Relaxed structures: Tl3Co on amorphous ZrO2

The learned potential PET-MAD made the oxide and the electrode by melting and quenching. DFT then relaxed the atoms toward forces of 0.1 eV/Å.

A periodic stack of oxide and electrode (Co13O84Tl37Zr42), relaxed in r2SCAN:
176
Lattice="10.5 0 0 0 10.5 0 0 0 27.5751" pbc="T T T"
Zr 3.17 1.954 0.091
Zr 0.811 5.382 0.307
Zr 9.159 8.773 0.61
O 7.824 7.049 0.726
Zr 9.784 1.793 0.807
Zr 6.526 0.472 1.002
O 0.217 3.651 1.1
O 5.008 2.161 1.203
O 10.475 7.152 1.176
O 10.497 10.326 1.2
O 3.238 10.416 1.197
O 4.803 7.572 1.252
O 7.754 2.245 1.386
O 7.461 9.286 1.731
Zr 6.493 3.85 1.801
O 4.612 5.044 1.829
O 2.346 2.102 2.031
O 1.858 5.477 2.171
O 2.325 8.209 2.168
Zr 6.831 7.391 2.375
Zr 1.629 10.143 2.454
Zr 3.578 6.634 2.707
O 7.348 5.36 2.846
O 10.182 1.903 2.93
O 5.673 0.337 2.984
Zr 1.087 3.497 3.159
Zr 0.547 7.016 3.195
Zr 4.131 1.852 3.255
O 10.249 5.117 3.534
O 8.537 7.522 3.511
O 5.737 3.225 3.627
O 0.309 9.038 3.62
O 5.241 7.234 3.864
O 8.318 0.093 4.061
O 2.675 0.364 4.053
O 2.981 3.466 4.119
O 2.298 6.759 4.372
Zr 8.592 5.638 4.608
Zr 6.385 0.08 4.928
Zr 9.35 1.771 4.9
O 8.351 3.669 5.014
O 0.654 2.881 5.095
Zr 9.32 9.082 5.089
O 4.77 1.473 5.221
O 10.183 7.048 5.379
Zr 6.22 3.372 5.574
O 6.781 5.675 5.708
O 7.324 8.744 5.706
Zr 5.642 7.409 5.833
O 7.291 1.609 5.907
O 4.872 9.424 5.871
O 10.008 0.214 5.98
Zr 3.084 10.45 6.002
Zr 2.585 3.35 6.153
Zr 1.968 6.915 6.345
O 1.958 8.94 6.538
O 4.568 3.849 6.559
O 3.967 6.893 6.696
O 1.8 4.989 6.914
O 2.545 1.55 7.029
Tl 8.141 4.066 8.674
Tl 4.789 5.319 8.763
Tl 5.823 1.673 8.898
Tl 0.116 7.409 8.977
Tl 10.291 1.573 9.224
Tl 7.544 6.805 10.18
Tl 3.202 2.498 10.305
Tl 8.499 9.703 10.721
Tl 10.463 4.355 10.762
Tl 2.523 6.092 10.833
Tl 1.394 9.805 10.82
Tl 7.724 2.231 11.466
Co 1.229 1.879 11.82
Tl 5.159 4.225 12.073
Tl 10.049 7.233 12.13
Tl 4.538 10.256 12.411
Co 9.776 0.842 12.458
Tl 5.432 7.376 12.52
Co 2.04 3.902 12.588
Co 3.34 1.941 12.994
Tl 8.201 4.871 13.092
Co 10.291 3.057 13.151
Co 1.603 0.257 13.35
Co 3.343 5.834 13.391
Tl 2.244 8.158 13.605
Co 10.25 9.319 13.664
Tl 7.737 10.114 14.029
Co 8.322 2.265 14.091
Co 3.544 3.785 14.337
Tl 5.737 2.231 14.445
Co 1.619 2.435 14.425
Co 10.27 1.063 14.612
Tl 1.09 5.236 14.763
Tl 8.517 7.333 15.225
Tl 3.185 0.467 15.59
Co 10.12 3.193 15.565
Tl 4.911 5.588 15.578
Tl 5.458 8.746 15.81
Tl 7.794 4.381 16.218
Tl 0.496 9.569 16.24
Tl 8.66 1.286 16.779
Tl 2.653 3.249 16.829
Tl 0.423 6.81 17.557
Tl 10.297 3.851 18.205
Tl 6.407 6.579 18.178
Tl 8.44 8.95 18.2
Tl 2.974 9.063 18.184
Tl 3.327 5.839 18.395
Tl 5.873 0.621 18.734
Tl 1.176 1.065 18.724
O 6.346 2.548 20.538
O 4.51 4.822 20.858
O 0.29 6.857 20.869
O 8.147 4.733 21.003
O 5.119 10.133 21.112
Zr 6.396 5.76 21.312
O 3.122 1.647 21.383
O 1.624 4.461 21.431
Zr 10.11 5.059 21.374
O 6.823 7.671 21.382
O 7.864 0.661 21.571
O 1.333 10.237 21.6
Zr 4.788 2.836 21.668
O 10.084 2.832 21.651
Zr 7.987 2.594 21.857
O 2.707 7.972 21.994
Zr 0.503 8.484 21.96
Zr 3.114 5.858 22.054
Zr 6.804 9.581 22.129
Zr 3.36 9.997 22.079
Zr 1.538 2.601 22.293
O 9.04 8.809 22.386
O 6.343 3.997 22.719
O 4.989 6.357 22.774
O 3.343 3.73 23.059
O 9.904 5.184 23.337
O 5.402 1.742 23.395
O 5.122 9.314 23.574
O 2.849 0.325 23.904
O 8.358 2.553 23.932
O 2.676 6.05 24.022
O 0.51 8.102 24.004
O 1.107 2.848 24.293
O 7.455 10.11 24.252
Zr 8.943 8.687 24.381
Zr 5.232 7.387 24.463
O 7.31 7.358 24.505
Zr 6.009 3.462 24.691
Zr 4.882 0.497 25.01
Zr 2.733 4.072 25.023
O 9.999 10.468 24.958
Zr 9.653 4.14 25.06
O 7.603 4.663 25.152
O 4.706 4.967 25.291
Zr 8.331 1.128 25.415
Zr 1.802 7.299 25.389
O 3.613 8.259 25.385
Zr 1.45 0.277 25.494
O 3.987 2.462 25.544
O 1.092 5.238 25.764
O 6.414 1.742 25.855
O 9.09 8.021 26.335
O 3.375 0.266 26.383
O 9.404 2.548 26.413
Zr 7.656 6.307 26.427
O 5.641 7.023 26.446
O 1.491 9.041 26.524
O 9.442 5.321 26.778
O 1.244 1.549 27.035
O 5.517 9.956 27.133
O 2.92 4.064 27.245
O 2.694 6.736 27.282
O 8.377 0.236 27.385
Zr 4.523 5.564 27.415
Zr 3.659 8.87 27.519
O 6.43 4.749 27.555

A periodic stack of oxide and electrode (Co13O84Tl37Zr42), relaxed in r2SCAN:
176
Lattice="10.5 0 0 0 10.5 0 0 0 27.6258" pbc="T T T"
Zr 1.851 2.982 0.197
O 5.573 9.518 0.292
Zr 6.842 0.787 0.397
Zr 6.456 5.504 0.359
O 2.73 1.081 0.526
Zr 9.085 3.092 0.619
O 0.356 4.389 0.907
O 2.501 6.21 1.26
O 10.268 7.025 1.36
Zr 8.718 8.576 1.416
O 10.435 1.907 1.538
O 8.307 4.912 1.521
O 7.431 2.513 1.646
Zr 1.678 8.233 1.708
O 5.415 0.955 2.022
O 3.05 3.172 2.012
O 5.519 4.865 2.047
O 0.041 9.464 2.057
O 8.071 10.437 2.267
O 3.116 9.579 2.405
Zr 3.49 1.2 2.526
Zr 3.406 5.063 2.73
Zr 10.227 5.452 2.741
O 7.628 7.538 2.66
Zr 10.061 0.684 3.08
Zr 7.084 4.04 3.136
O 1.565 1.181 3.56
O 1.962 7.585 3.589
O 1.43 4.782 3.703
O 4.343 6.611 3.729
O 5.677 9.302 3.707
Zr 6.699 0.615 3.798
O 5.894 2.684 3.937
O 8.995 4.385 3.963
O 8.558 1.704 4.108
Zr 3.825 8.628 4.191
O 9.987 6.792 4.324
O 3.939 0.751 4.543
Zr 6.894 7.825 4.52
O 3.76 4.1 4.642
O 6.772 5.585 4.706
O 7.886 9.584 4.867
O 10.449 10.328 5.09
Zr 1.885 0.677 5.452
Zr 1.18 7.191 5.512
Zr 1.73 3.979 5.641
O 2.479 9.17 5.604
Zr 4.893 2.496 5.746
Zr 4.734 5.735 5.708
O 0.37 2.424 5.796
Zr 8.805 5.49 5.756
O 5.178 7.745 5.772
O 6.593 1.335 5.891
Zr 8.78 1.99 6.126
O 2.733 5.992 6.117
O 0.286 5.308 6.267
O 8.111 7.375 6.255
O 2.869 2.292 6.367
Zr 9.205 9.265 6.39
O 8.363 3.804 6.732
O 5.29 4.127 6.774
O 0.273 8.184 6.938
O 8.932 0.448 7.408
Tl 5.483 9.6 8.169
Tl 1.917 4.287 9.079
Tl 2.195 9.451 9.127
Tl 3.961 6.755 9.194
Tl 0.38 1.521 9.427
Tl 6.84 5.464 9.621
Tl 4.932 0.947 10.931
Tl 1.37 6.736 11.016
Tl 9.623 4.694 11.107
Tl 7.015 8.795 11.074
Tl 10.081 9.252 11.154
Tl 8.306 1.764 11.863
Tl 2.761 3.768 12.032
Tl 4.484 6.735 12.312
Tl 1.889 0.56 12.378
Tl 5.963 3.652 12.902
Tl 7.499 6.214 13.044
Co 4.058 1.615 13.356
Tl 5.056 9.537 13.512
Tl 10.476 2.818 13.708
Tl 1.41 8.354 13.721
Co 2.601 5.832 13.877
Tl 10.269 5.849 14.307
Tl 8.423 9.052 14.327
Co 3.782 3.69 14.486
Tl 6.869 1.251 14.648
Co 3.653 7.717 14.839
Co 3.008 10.358 14.843
Co 2.227 2.044 14.877
Co 1.684 4.328 15.279
Co 4.391 1.639 15.606
Tl 0.34 0.166 15.705
Co 3.76 5.502 15.813
Co 1.765 6.661 15.933
Tl 5.899 7.223 15.95
Tl 5.726 3.776 16.517
Co 3.085 3.245 16.736
Tl 8.316 5.409 16.762
Co 2.72 0.913 17.024
Tl 2.78 8.777 17.072
Tl 0.428 3.104 17.284
Tl 5.385 0.356 17.72
Tl 8.02 9.073 17.808
Tl 0.107 7.209 17.895
Tl 2.861 5.585 18.286
Tl 8.186 2.311 18.865
Tl 0.523 0.003 19.101
Co 3.162 10.291 19.136
Tl 2.917 2.434 19.27
Tl 5.842 5.069 19.627
O 7.494 8.494 20.462
O 4.097 9.478 20.533
O 0.487 4.983 20.637
O 0.972 8.055 21.155
O 5.379 3.054 21.323
Zr 1.923 6.188 21.286
Zr 9.328 8.243 21.297
O 8.389 3.18 21.359
Zr 5.852 9.035 21.473
O 9.344 10.194 21.652
Zr 2.52 9.418 21.941
O 8.676 6.216 21.952
Zr 9.741 4.451 22.065
Zr 3.639 2.773 22.234
O 2.805 4.597 22.329
O 3.237 7.415 22.315
O 6.639 0.093 22.505
O 2.494 1.043 22.458
O 6.039 7.389 22.624
Zr 6.866 3.019 22.739
O 0.79 6.071 23.19
O 4.362 9.484 23.153
O 9.166 8.365 23.383
Zr 8.58 10.379 23.472
O 0.338 3.343 23.592
O 1.304 9.529 23.678
O 5.117 2.147 23.758
O 8.423 4.232 23.777
O 5.988 4.562 23.781
Zr 7.623 6.198 23.787
O 7.709 1.763 24.132
Zr 4.437 7.485 24.058
O 2.903 2.945 24.321
Zr 1.797 4.66 24.314
Zr 5.463 0.223 24.444
Zr 1.6 1.123 24.358
O 10.055 0.847 24.486
Zr 0.509 7.796 24.586
O 3.807 5.49 24.932
O 7.157 9.662 24.915
Zr 9.27 2.724 25.122
O 9.173 6.479 25.063
O 6.283 6.926 25.094
O 2.551 7.551 25.068
Zr 4.805 3.692 25.321
O 3.112 0.426 25.388
O 4.774 8.958 25.569
O 1.169 5.579 26.045
O 0.814 2.47 26.133
O 5.468 1.118 26.421
O 9.115 4.255 26.509
O 0.096 8.016 26.488
Zr 6.603 8.42 26.495
O 6.183 4.086 26.691
Zr 3.051 6.437 26.825
O 8.374 1.798 26.869
O 3.278 4.06 26.923
Zr 9.861 6.129 26.98
Zr 3.783 10.123 27.128
O 5.016 6.73 27.384
O 7.871 7.02 27.537
O 8.023 9.633 27.461
O 2.696 8.443 27.568

A periodic stack of oxide and electrode (Co13O84Tl37Zr42), relaxed in r2SCAN:
176
Lattice="10.5 0 0 0 10.5 0 0 0 27.3131" pbc="T T T"
O 2.968 2.151 0.084
O 5.641 5.337 0.233
Zr 7.621 9.465 0.17
Zr 7.609 2.162 0.282
O 9.496 3.214 0.251
Zr 3.967 4.068 0.255
O 1.699 8.158 0.481
O 5.5 2.44 0.593
O 0.869 0.758 0.845
O 9.64 8.845 0.885
O 2.864 5.582 1.042
O 8.661 0.609 1.113
O 7.959 5.954 1.204
O 6.134 0.119 1.269
O 3.343 10.311 1.258
O 0.182 5.839 1.611
O 1.259 3.307 1.7
Zr 5.99 6.737 1.676
O 4.593 8.152 1.889
O 7.29 8.349 2.088
Zr 2.501 1.613 2.188
O 7.609 3.053 2.165
Zr 9.688 3.78 2.323
Zr 2.498 8.637 2.261
O 3.889 3.535 2.367
Zr 10.046 0.02 2.488
Zr 9.193 7.176 2.453
Zr 5.807 2.47 3.019
Zr 2.256 4.833 2.958
Zr 5.472 9.742 3.075
O 1.664 10.457 3.129
O 4.3 1.018 3.223
O 0.253 8.469 3.167
O 10.061 1.981 3.278
O 2.428 6.867 3.33
O 8.814 5.268 3.419
O 5.911 6.128 3.526
O 6.706 0.825 3.847
O 0.507 4.35 4.073
O 3.694 9.06 4.115
O 2.3 2.27 4.249
O 9.088 10.117 4.214
O 8.757 7.393 4.592
O 5.742 3.334 4.794
O 6.344 8.953 4.841
O 3.077 4.976 4.879
Zr 2.657 0.143 5.072
Zr 6.419 6.932 5.231
Zr 0.427 2.509 5.302
Zr 9.54 5.481 5.274
Zr 2.809 7.097 5.285
Zr 10.346 8.788 5.365
Zr 7.6 10.436 5.529
O 0.667 0.523 5.64
O 0.601 6.732 5.713
Zr 3.606 3.227 5.948
O 9.226 3.533 5.944
O 1.919 8.855 5.94
O 4.638 6.979 6.089
O 3.863 1.19 6.202
O 7.532 5.511 6.182
Zr 6.896 3.478 6.488
O 7.316 1.547 6.646
O 1.754 3.177 6.681
O 8.913 9.295 6.66
O 5.065 3.737 7.259
Tl 4.872 9.962 8.236
Tl 7.745 8.063 8.741
Tl 9.352 0.874 9.088
Tl 4.797 5.825 9.139
Tl 2.181 1.729 9.25
Tl 1.491 8.871 9.705
Tl 7.539 3.79 9.98
Tl 9.955 6.462 10.383
Tl 6.288 0.725 10.883
Tl 0.098 3.002 11.271
Tl 4.215 8.673 11.421
Tl 2.507 5.485 11.545
Tl 9.211 9.372 11.557
Tl 6.665 6.805 11.714
Tl 3.867 2.492 11.885
Co 8.56 4.92 12.209
Co 7.944 2.523 12.354
Co 0.236 5.308 12.8
Co 9.666 1.153 13.044
Co 9.03 7.078 13.017
Co 7.521 0.181 13.116
Tl 1.778 0.255 13.12
Co 5.911 1.833 13.439
Tl 1.056 7.854 13.589
Co 7.38 8.505 13.559
Co 9.569 3.433 13.75
Tl 6.761 4.367 14.053
Tl 1.662 3.368 14.273
Tl 5.133 9.825 14.274
Co 3.77 1.64 14.446
Tl 4.052 6.819 14.505
Co 8.026 1.861 14.588
Tl 9.172 9.867 15.112
Tl 9.895 5.633 15.3
Tl 4.197 3.937 15.913
Tl 7.063 7.341 15.944
Tl 6.008 1.511 16.24
Tl 9.905 2.339 16.345
Tl 2.496 0.778 16.523
Co 9.718 7.8 16.628
Tl 1.87 7.915 16.917
Tl 7.404 4.255 17.187
Tl 4.893 9.53 17.64
Tl 1.575 4.816 18.038
Tl 4.597 6.405 17.965
Tl 10.191 9.648 18.316
Tl 9.14 6.511 18.723
Co 2.368 9.999 18.777
Tl 7.577 1.171 19.076
Tl 0.758 1.912 19.201
O 6.812 3.641 20.245
O 1.646 6.247 20.294
O 4.945 1.238 20.5
O 3.964 4.463 20.592
O 2.696 9.538 20.566
O 6.801 9.465 20.931
O 10.226 8.369 21.011
Zr 4.753 9.777 20.998
Zr 5.088 3.038 21.27
Zr 3.35 6.208 21.378
Zr 0.946 10.002 21.421
Zr 7.801 4.768 21.465
O 4.694 7.672 21.547
O 9.783 4.541 21.688
Zr 0.353 6.414 21.777
O 7.172 6.645 21.817
Zr 8.301 8.625 21.885
O 1.601 1.462 22.128
Zr 0.512 3.06 22.636
O 1.982 7.284 22.703
O 9.372 10.209 22.721
O 6.498 3.902 22.808
O 1.601 4.78 22.786
O 4.385 10.359 22.92
O 4.14 2.688 23.132
O 9.449 7.154 23.137
O 4.235 5.59 23.225
O 1.732 9.783 23.272
Zr 5.829 6.828 23.395
O 6.878 1.135 23.698
O 9.457 2.506 23.656
O 7.229 8.658 23.749
Zr 2.816 0.975 23.866
O 4.59 8.163 24.333
Zr 8.833 0.761 24.37
Zr 5.867 2.807 24.446
O 1.739 2.679 24.477
Zr 2.836 4.556 24.474
Zr 2.504 8.208 24.467
Zr 5.744 9.954 24.495
O 7.224 6.059 24.671
Zr 8.973 7.539 25.035
O 4.628 1.168 25.191
O 2.607 6.37 25.407
O 4.444 3.921 25.541
O 0.606 7.937 25.501
O 2.47 10.058 25.617
O 10.499 1.05 25.732
O 9.118 9.49 25.682
O 7.226 3.46 25.93
O 7.367 0.717 26.126
O 9.638 5.919 26.17
O 1.745 4.325 26.403
O 5.541 9.461 26.419
Zr 7.62 5.402 26.599
O 7.515 7.606 26.616
Zr 0.509 9.703 26.669
Zr 0.866 2.512 26.875
Zr 1.129 6.271 27.055
Zr 4.582 0.571 27.241

A periodic stack of oxide and electrode (Co13O84Tl37Zr42), relaxed in r2SCAN:
176
Lattice="10.5 0 0 0 10.5 0 0 0 27.4574" pbc="T T T"
O 5.813 4.497 0.003
Zr 3.364 10.191 0.006
O 7.833 0.713 0.11
O 8.361 3.785 0.12
Zr 7.427 5.946 0.085
Zr 6.469 2.466 0.233
Zr 3.934 6.555 0.363
O 1.934 6.766 0.556
O 10.148 2.013 0.927
O 8.07 7.946 1.091
O 0.302 4.482 1.175
O 3.701 8.553 1.201
O 10.21 9.8 1.301
O 2.378 0.695 1.397
O 3.216 4.864 1.639
O 4.966 2.084 1.669
O 10.491 7.248 1.921
O 5.955 9.767 1.869
O 7.783 5.302 2.049
O 5.322 6.722 2.026
Zr 9.053 3.615 2.138
O 7.381 2.446 2.167
Zr 1.331 5.744 2.309
Zr 0.683 0.911 2.405
Zr 3.701 3.182 2.764
Zr 4.732 8.441 2.938
Zr 9.262 8.58 2.897
Zr 6.399 0.906 3.122
O 8.199 10.352 3.302
O 1.944 2.376 3.432
O 9.86 2.232 3.515
Zr 6.518 5.813 3.507
O 10.062 4.834 3.612
O 2.801 7.712 3.635
O 4.987 4.427 3.83
O 0.264 10.044 3.936
O 7.779 7.454 3.967
O 2.221 4.876 4.178
O 4.759 1.88 4.301
O 5.539 9.8 4.385
O 10.33 7.558 4.622
O 5.269 7.135 4.692
Zr 0.597 3.424 4.816
O 7.29 1.773 4.932
Zr 9.079 0.802 5.046
O 7.434 4.705 4.956
Zr 1.635 8.56 5.02
Zr 3.597 5.963 5.257
Zr 9.171 6.005 5.371
Zr 5.801 3.274 5.546
O 2.73 10.109 5.673
Zr 6.936 8.44 5.835
Zr 4.568 0.289 5.953
O 10.461 1.921 5.97
O 8.41 9.727 6.047
O 10.435 4.779 6.209
O 2.378 7.164 6.243
O 4.59 4.72 6.402
O 7.943 6.953 6.644
O 5.189 1.94 6.894
O 5.599 9.415 6.98
Tl 7.33 0.687 8.742
Tl 8.992 3.799 8.761
Tl 0.639 6.378 8.882
Tl 5.531 6.425 8.851
Tl 2.705 3.651 9.095
Tl 0.337 1.287 9.288
Tl 3.386 9.228 9.354
Tl 8.36 6.301 10.597
Tl 0.199 8.979 10.55
Tl 5.642 4.042 10.887
Tl 5.216 1.034 11.055
Tl 2.99 6.271 11.105
Tl 0.534 4.273 11.542
Tl 2.128 1.518 11.79
Tl 8.424 2.429 11.872
Tl 7.582 9.367 11.875
Tl 5.825 6.708 12.452
Tl 3.857 9.174 12.56
Tl 10.422 6.905 12.961
Co 6.102 2.636 13.205
Tl 10.223 0.35 13.367
Co 4.115 1.379 13.546
Tl 3.793 4.069 13.645
Co 6.127 0.365 13.711
Co 7.936 7.343 14.095
Tl 7.532 4.654 14.234
Co 8.144 9.732 14.442
Co 7.887 1.644 14.491
Co 6.027 8.601 14.477
Co 4.264 10.085 15.02
Co 9.839 8.203 15.147
Tl 2.171 1.779 15.172
Tl 10.076 3.344 15.244
Tl 3.912 6.839 15.175
Tl 1.769 9.161 15.182
Co 6.471 10.352 15.921
Co 8.86 6.22 16.02
Tl 5.768 2.404 16.084
Tl 1.014 6.008 16.071
Co 7.725 8.318 16.191
Tl 9.033 0.64 16.707
Co 5.311 8.481 16.773
Tl 6.507 6.064 17.111
Tl 3.348 3.988 17.232
Tl 3.847 0.026 17.63
Tl 10.123 8.374 17.82
Tl 1.182 1.644 18.316
Tl 9.249 5.292 18.595
Tl 6.932 9.615 18.611
Tl 4.075 7.281 18.75
O 7.196 2.822 20.745
O 7.117 6.299 20.763
O 0.14 10.487 20.765
O 0.56 3.432 20.901
O 5.394 0.648 21.206
O 2.735 1.628 21.197
O 10.414 7.061 21.174
Zr 7.289 0.886 21.342
O 5.031 8.45 21.297
O 2.53 8.532 21.321
O 4.631 4.709 21.41
Zr 6.707 4.486 21.601
Zr 0.636 1.655 21.806
Zr 0.06 5.19 21.779
Zr 3.765 6.824 21.823
Zr 0.566 8.876 21.772
Zr 6.853 7.845 21.89
Zr 3.746 10.299 21.958
O 8.084 9.496 22.068
Zr 3.288 3.335 22.198
O 2.205 5.36 22.214
O 9.142 1.733 22.439
O 8.624 4.789 22.638
O 1.833 10.352 23.004
O 5.449 6.766 23.148
O 1.515 2.8 23.342
O 6.912 0.84 23.488
O 4.062 1.781 23.464
O 6.395 3.735 23.487
O 3.004 7.474 23.739
O 7.919 7.556 23.749
O 0.214 5.756 23.767
O 10.397 9.008 23.756
O 4.504 9.61 23.776
Zr 8.149 2.554 24.031
O 3.57 4.226 24.111
Zr 8.446 9.646 24.182
Zr 2.088 5.767 24.532
Zr 8.803 5.898 24.513
Zr 1.97 9.15 24.759
Zr 5.25 0.802 24.886
Zr 5.088 7.827 24.955
O 9.041 0.905 25.068
Zr 2.475 2.464 25.119
O 9.284 3.844 25.078
Zr 5.351 4.259 25.27
O 6.562 9.407 25.287
O 3.009 0.462 25.526
O 7.017 5.553 25.465
O 6.684 2.41 25.614
O 1.174 7.333 25.596
O 4.112 5.989 25.81
O 1.631 4.311 25.939
O 0.737 1.9 26.123
O 4.296 2.667 26.086
O 3.584 8.53 26.111
O 8.997 9.081 26.316
O 9.329 6.245 26.589
O 1.114 9.64 26.638
Zr 10.393 3.639 26.781
Zr 9.869 0.451 26.923
O 5.256 0.321 26.977
O 5.939 7.469 26.969
Zr 0.116 7.831 27.321
Zr 7.008 9.356 27.445

A periodic stack of oxide and electrode (Co13O84Tl37Zr42), relaxed in r2SCAN:
176
Lattice="10.5 0 0 0 10.5 0 0 0 27.0871" pbc="T T T"
Zr 2.066 2.466 0.103
Zr 2.005 8.169 0.152
Zr 9.731 0.313 0.326
O 0.421 9.228 0.424
Zr 7.548 2.94 0.547
O 3.393 4.031 0.639
Zr 9.838 5.636 0.583
O 1.063 6.529 1.004
O 3.747 6.544 0.984
O 3.346 1.185 1.139
O 5.9 9.672 1.1
O 0.858 3.922 1.253
O 6.372 7.124 1.339
O 3.118 9.106 1.543
O 0.746 1.346 1.555
O 6.064 1.758 1.65
O 6.019 4.382 1.582
O 8.707 4.314 1.709
O 8.62 9.456 1.817
O 8.621 1.551 1.877
Zr 2.405 5.242 1.977
O 9.163 6.775 2.207
Zr 4.653 7.935 2.299
Zr 7.101 0.059 2.6
Zr 2.316 0.326 2.654
Zr 7.37 5.873 2.693
Zr 10.236 2.648 2.884
Zr 5.404 3.112 3.199
O 3.558 4.281 3.399
O 2.956 6.892 3.444
Zr 9.488 8.388 3.44
O 0.832 9.3 3.379
O 3.91 1.723 3.658
O 5.555 6.583 3.654
O 5.722 9.224 3.658
O 0.501 4.377 3.761
O 1.389 1.733 4.002
O 7.106 4.181 3.96
O 3.276 9.793 4.103
O 6.367 1.361 4.22
O 7.928 7.152 4.332
O 8.246 9.777 4.357
O 9.391 1.82 4.62
O 0.323 7.126 4.938
Zr 2.009 8.369 4.946
Zr 4.152 5.873 5.041
Zr 4.665 0.354 5.097
Zr 2.835 3.053 5.128
O 4.905 3.838 5.334
Zr 6.363 8.031 5.271
Zr 0.321 5.133 5.557
O 4.026 7.844 5.671
Zr 7.839 0.896 5.822
O 2.435 5.155 5.809
Zr 0.477 1.119 5.961
Zr 7.056 4.366 5.979
O 1.369 9.823 6.099
O 3.45 1.478 6.204
O 1.06 3.069 6.24
O 8.969 4.879 6.194
O 6.014 6.175 6.202
O 6.226 9.953 6.191
O 7.111 2.533 6.675
O 9.385 0.565 6.98
Tl 9.415 7.244 8.641
Tl 2.462 1.709 8.843
Tl 7.395 9.405 9.367
Tl 4.308 9.692 9.46
Tl 10.291 0.442 9.703
Tl 2.372 4.657 9.794
Tl 1.764 7.863 9.918
Tl 9.765 4.494 10.048
Tl 7.705 2.129 10.375
Tl 4.821 2.596 10.685
Tl 4.433 6.59 11.056
Tl 7.38 6.333 11.38
Tl 9.689 8.437 11.816
Tl 2.61 0.535 11.955
Tl 0.184 2.494 12.275
Tl 5.75 9.684 12.357
Tl 2.981 4.131 12.84
Tl 8.522 0.441 13.032
Tl 2.355 8.025 13.003
Tl 10.302 5.735 13.14
Tl 7.438 3.464 13.438
Co 0.753 10.173 13.805
Tl 4.88 1.733 14.213
Co 1.886 1.732 14.416
Co 0.858 3.804 14.542
Co 3.015 10.17 14.595
Tl 7.525 6.834 14.75
Co 10.094 1.635 14.852
Tl 5.234 8.849 15.286
Co 3.076 3.584 15.417
Tl 5.245 4.926 15.489
Co 1.652 8.475 15.474
Tl 9.55 9.078 15.536
Tl 1.907 5.94 15.66
Co 1.268 0.212 16.059
Tl 7.665 1.077 16.156
Tl 9.321 3.935 16.195
Co 3.233 1.378 16.282
Co 1.215 2.509 16.46
Co 3.24 9.622 16.853
Tl 3.998 7.23 17.9
Tl 3.302 3.47 18.036
Tl 5.071 0.528 18.082
Tl 9.415 6.5 18.081
Tl 1.021 8.892 18.182
Co 2.094 0.901 18.307
Tl 10.034 1.457 18.299
Tl 7.038 3.689 18.3
Tl 7.81 9.136 18.495
Co 7.466 1.171 18.954
O 2.547 0.483 20.137
Zr 2.063 2.409 20.639
O 10.262 6.728 20.62
O 3.074 7.594 20.626
O 1.962 4.583 20.832
O 7.48 1.177 20.852
O 4.923 5.001 21.047
O 0.092 2.655 21.061
O 8.62 4.294 21.125
O 6.933 7.073 21.094
Zr 3.05 9.432 21.302
O 5.142 9.816 21.264
Zr 0.038 4.964 21.541
Zr 6.79 5.169 21.615
Zr 3.31 5.892 21.696
O 3.696 2.193 21.879
Zr 8.706 2.327 21.913
Zr 5.629 1.26 21.987
O 1.131 9.514 22.087
Zr 10.29 7.983 22.166
O 8.534 8.948 22.222
O 6.665 3.06 22.293
Zr 6.41 8.524 22.283
O 1.423 6.572 22.748
O 4.733 7.474 22.997
O 9.382 6.312 23.139
O 6.75 10.481 23.223
O 0.36 4.081 23.343
O 3.306 9.688 23.368
O 9.592 1.024 23.455
O 3.075 4.742 23.45
O 1.644 1.68 23.586
O 6.743 5.321 23.637
O 5.153 1.916 23.888
Zr 3.318 2.782 24.021
O 8.501 3.193 24.009
Zr 8.513 9.884 24.119
Zr 1.44 10.239 24.149
O 10.342 8.909 24.266
Zr 6.496 3.354 24.483
Zr 1.423 5.501 24.483
O 7.399 8.045 24.471
Zr 10.333 2.59 24.728
Zr 8.27 6.119 24.769
Zr 4.084 8.232 24.771
O 4.726 4.119 25.326
O 1.669 3.568 25.479
O 2.596 6.865 25.521
O 10.135 5.346 25.659
O 2.551 9.378 25.711
O 5.304 9.606 25.726
O 3.467 1.687 25.831
O 0.651 0.949 25.902
O 5.431 7.03 25.962
O 6.432 1.973 26.19
O 7.197 4.561 26.219
O 8.243 10.014 26.199
O 9.229 2.392 26.58
O 8.448 6.978 26.685
Zr 6.896 8.372 26.719
Zr 4.961 0.764 26.877
Zr 5.061 5.235 26.914
